Relaxed surfaces of MnZnGa (P63/mmc)

Miller indices refer to the conventional cell with roughly a = 4.3 Å, c = 5.4 Å. A slab's termination, or an adsorbate's site, needn't be the most stable one. Unless it was free, the lattice is the bulk crystal's, which may come from another functional.

A (10-12) slab (20 Ga, 20 Mn and 20 Zn atoms), relaxed in r2SCAN:
60
Lattice="4.2535 0 0 0 18.4739 0 0 0 23.9085" pbc="T T F"
Zn 0 3.023 7.107
Zn 0 6.071 7.119
Zn 0 12.26 7.107
Zn 0 15.307 7.119
Ga 2.127 7.368 7.212
Ga 2.127 16.605 7.212
Ga 2.127 1.804 7.524
Mn 0 9.049 7.49
Ga 2.127 11.041 7.524
Mn 0 18.286 7.49
Mn 2.127 4.551 7.587
Mn 2.127 13.788 7.587
Zn 2.127 9.148 9.25
Zn 2.127 18.385 9.25
Ga 0 4.638 9.341
Ga 0 13.874 9.341
Mn 0 1.64 9.738
Mn 0 10.877 9.738
Mn 2.127 6.304 9.798
Mn 2.127 15.541 9.798
Zn 2.127 3.412 9.955
Zn 2.127 12.649 9.955
Ga 0 8.115 10.081
Ga 0 17.352 10.081
Ga 2.127 1.571 11.582
Zn 0 6.186 11.602
Ga 2.127 10.808 11.582
Zn 0 15.423 11.602
Mn 0 3.377 11.958
Mn 2.127 8.006 11.959
Mn 0 12.614 11.958
Mn 2.127 17.243 11.959
Zn 0 0.556 12.335
Zn 0 9.793 12.335
Ga 2.127 5.181 12.351
Ga 2.127 14.418 12.351
Zn 2.127 3.273 13.903
Ga 0 7.917 13.912
Zn 2.127 12.51 13.903
Ga 0 17.154 13.912
Mn 2.127 0.462 14.175
Mn 0 5.079 14.168
Mn 2.127 9.699 14.175
Mn 0 14.316 14.168
Ga 0 2.148 14.641
Zn 2.127 6.831 14.598
Ga 0 11.385 14.641
Zn 2.127 16.067 14.598
Mn 2.127 2.185 16.396
Ga 2.127 5.08 16.437
Mn 0 6.818 16.39
Mn 2.127 11.422 16.396
Ga 2.127 14.317 16.437
Mn 0 16.054 16.39
Zn 0 0.356 16.456
Zn 0 9.593 16.456
Zn 0 3.822 16.738
Zn 0 13.059 16.738
Ga 2.127 8.422 16.853
Ga 2.127 17.659 16.853

A (10-11) slab (32 Ga, 32 Mn and 32 Zn atoms), relaxed in r2SCAN:
96
Lattice="8.5071 0 0 0 13.3586 0 0 0 26.5713" pbc="T T F"
Mn 2.227 6.197 7.337
Mn 8.431 12.878 7.337
Ga 4.278 4.73 7.493
Ga 6.379 11.412 7.489
Ga 0.041 4.896 7.59
Ga 2.107 11.574 7.584
Zn 2.12 3.443 7.807
Zn 0.028 10.122 7.807
Zn 2.159 0.782 8.031
Zn 8.5 7.463 8.022
Zn 6.42 3.835 8.185
Zn 4.237 10.538 8.205
Mn 8.451 2.134 8.678
Mn 4.308 2.2 8.74
Mn 2.208 8.813 8.676
Mn 6.346 8.877 8.734
Zn 6.373 0.373 8.772
Zn 4.283 7.043 8.781
Ga 6.634 6.368 9.557
Ga 4.028 13.053 9.565
Ga 1.938 6.388 9.899
Ga 0.208 13.069 9.898
Ga 2.133 2.804 10.327
Mn 4.285 4.541 10.254
Mn 8.483 4.467 10.295
Ga 0.015 9.481 10.326
Mn 2.174 11.146 10.293
Mn 6.371 11.22 10.251
Ga 6.391 2.615 10.387
Ga 4.266 9.284 10.385
Zn 4.218 1.923 11.406
Zn 0.06 1.95 11.429
Zn 2.087 8.629 11.429
Zn 6.44 8.596 11.403
Mn 2.136 0.167 11.761
Mn 6.429 0.154 11.755
Zn 6.393 5.143 11.839
Mn 0.014 6.845 11.764
Mn 4.226 6.831 11.758
Zn 4.264 11.821 11.841
Zn 2.128 5.014 11.962
Zn 0.021 11.693 11.96
Ga 4.299 4.353 12.986
Ga 8.479 4.355 13.027
Ga 2.177 11.034 13.025
Ga 6.359 11.03 12.984
Mn 6.39 2.544 13.207
Mn 4.267 9.224 13.204
Mn 2.146 2.51 13.291
Mn 0.003 9.189 13.29
Ga 4.232 0.673 13.516
Ga 6.425 7.352 13.516
Ga 0.058 0.707 13.55
Ga 2.091 7.386 13.551
Zn 6.394 0.05 14.53
Zn 4.262 6.732 14.533
Zn 0.003 6.586 14.662
Zn 2.146 13.265 14.66
Mn 2.131 4.817 14.8
Mn 6.398 4.804 14.845
Mn 0.019 11.496 14.798
Mn 4.259 11.483 14.844
Zn 0.005 3.012 15.071
Zn 4.276 3.022 15.072
Zn 2.145 9.691 15.07
Zn 6.38 9.701 15.071
Mn 4.285 0.528 16.245
Ga 2.14 2.255 16.229
Mn 6.371 7.208 16.246
Ga 0.009 8.936 16.229
Mn 0 0.502 16.254
Ga 6.395 2.248 16.271
Mn 2.15 7.182 16.256
Ga 4.262 8.929 16.272
Ga 4.255 5.382 16.565
Ga 6.402 12.061 16.564
Ga 2.149 12.244 16.95
Ga 0 5.566 16.953
Mn 0.027 3.015 17.691
Mn 2.122 9.694 17.692
Mn 4.248 3.069 17.771
Mn 6.408 9.749 17.772
Zn 6.399 4.748 18.121
Zn 2.119 4.777 18.113
Zn 4.257 11.428 18.12
Zn 0.031 11.457 18.111
Zn 2.134 1.959 18.892
Zn 6.391 1.973 18.894
Zn 0.015 8.639 18.892
Zn 4.265 8.654 18.895
Ga 0.033 0.656 18.969
Ga 4.235 0.652 18.952
Ga 2.116 7.337 18.97
Ga 6.421 7.334 18.953
Mn 4.264 5.838 19.18
Mn 6.392 12.515 19.179
